Relaxed structures: Fm-3m NaI(110) on F-43m Li2AgSb(110)

1 cell of NaI(110) on 1 of Li2AgSb(110), with [1-10] along [1-10]; the film is strained by +3.2% and +3.2% in the plane and −2.1% along its normal. The learned potential PET-MAD placed the film on the substrate, for up to three pairs of terminations. DFT then relaxed up to 6 Å on each side of the interface, with the rest of the substrate held and the rest of the film rigid, and the same atoms of each slab alone.

The interface (10 Ag, 8 I, 20 Li, 8 Na and 10 Sb atoms), relaxed in r2SCAN+rVV10:
56
Lattice="4.6549 0 0 0 6.583 0 0 0 53.76" pbc="T T F"
Sb 0.001 4.939 7.446
Li 2.329 3.525 7.543
Li 0.003 1.508 7.778
Ag 2.329 6.361 7.876
Sb 2.326 1.697 9.864
Ag 4.654 3.368 9.873
Li 0.003 6.456 9.896
Li 2.328 4.828 10.034
Ag 2.327 0 12.233
Li 0 1.646 12.233
Li 2.327 3.292 12.233
Sb 0 4.937 12.233
Li 0 0 14.561
Sb 2.327 1.646 14.561
Ag 0 3.292 14.561
Li 2.327 4.937 14.561
Ag 2.327 0 16.888
Li 0 1.646 16.888
Li 2.327 3.292 16.888
Sb 0 4.937 16.888
Li 0 0 19.216
Sb 2.327 1.646 19.216
Ag 0 3.292 19.216
Li 2.327 4.937 19.216
Ag 2.327 0 21.543
Li 0 1.646 21.543
Li 2.327 3.292 21.543
Sb 0 4.937 21.543
Li 0 0 23.871
Sb 2.327 1.646 23.871
Ag 0 3.292 23.871
Li 2.327 4.937 23.871
Li 0.029 1.546 25.989
Sb 0.021 4.99 26.174
Ag 2.352 0.025 26.322
Li 2.35 3.242 26.274
Ag 0.012 3.059 28.137
Li 0.011 0.121 28.408
Sb 2.34 1.662 28.681
Li 2.338 4.763 28.703
I 0.015 5.148 30.855
Na 0.016 1.871 31.058
Na 2.344 5.168 33.125
I 2.344 1.875 33.207
I 0.018 5.155 35.334
Na 0.018 1.86 35.397
I 2.346 1.854 37.587
Na 2.346 5.146 37.587
Na 0.019 1.854 39.796
I 0.019 5.146 39.796
I 2.346 1.854 42.005
Na 2.346 5.146 42.005
I 0.019 5.146 44.194
Na 0.022 1.856 44.315
Na 2.346 5.151 46.177
I 2.346 1.854 46.424

The strained slab of Fm-3m NaI(110) alone (8 I and 8 Na atoms), relaxed in r2SCAN+rVV10:
16
Lattice="4.6549 0 0 0 6.583 0 0 0 28.8" pbc="T T F"
I 0.025 5.126 6.675
Na 0.025 1.838 6.939
Na 2.355 5.13 8.775
I 2.356 1.835 8.921
Na 0.024 1.846 11.134
I 0.025 5.127 11.092
I 2.354 1.836 13.287
Na 2.354 5.128 13.287
Na 0.026 1.836 15.496
I 0.026 5.128 15.496
I 2.354 1.836 17.705
Na 2.354 5.128 17.705
I 0.026 5.128 19.894
Na 0.029 1.838 20.015
Na 2.353 5.133 21.877
I 2.353 1.836 22.125
